Relaxed surfaces of Al6C3N2 (R-3m)

Miller indices refer to the conventional cell with roughly a = 3.3 Å, c = 40.2 Å. A slab's termination, or an adsorbate's site, needn't be the most stable one. Unless it was free, the lattice is the bulk crystal's, which may come from another functional.

A (0001) slab (Al6C3N2), relaxed in r2SCAN:
11
Lattice="3.3231 0 0 -1.6615 2.8779 0 0 0 24.3511" pbc="T T F"
N 0 0 6.928
Al 1.662 0.959 7.066
Al 0 0 8.952
C 1.662 0.959 9.266
Al 1.662 0.959 11.18
C 0 0 12.176
Al 0 1.919 13.171
C 0 1.919 15.085
Al 0 0 15.399
Al 0 1.919 17.285
N 0 0 17.423
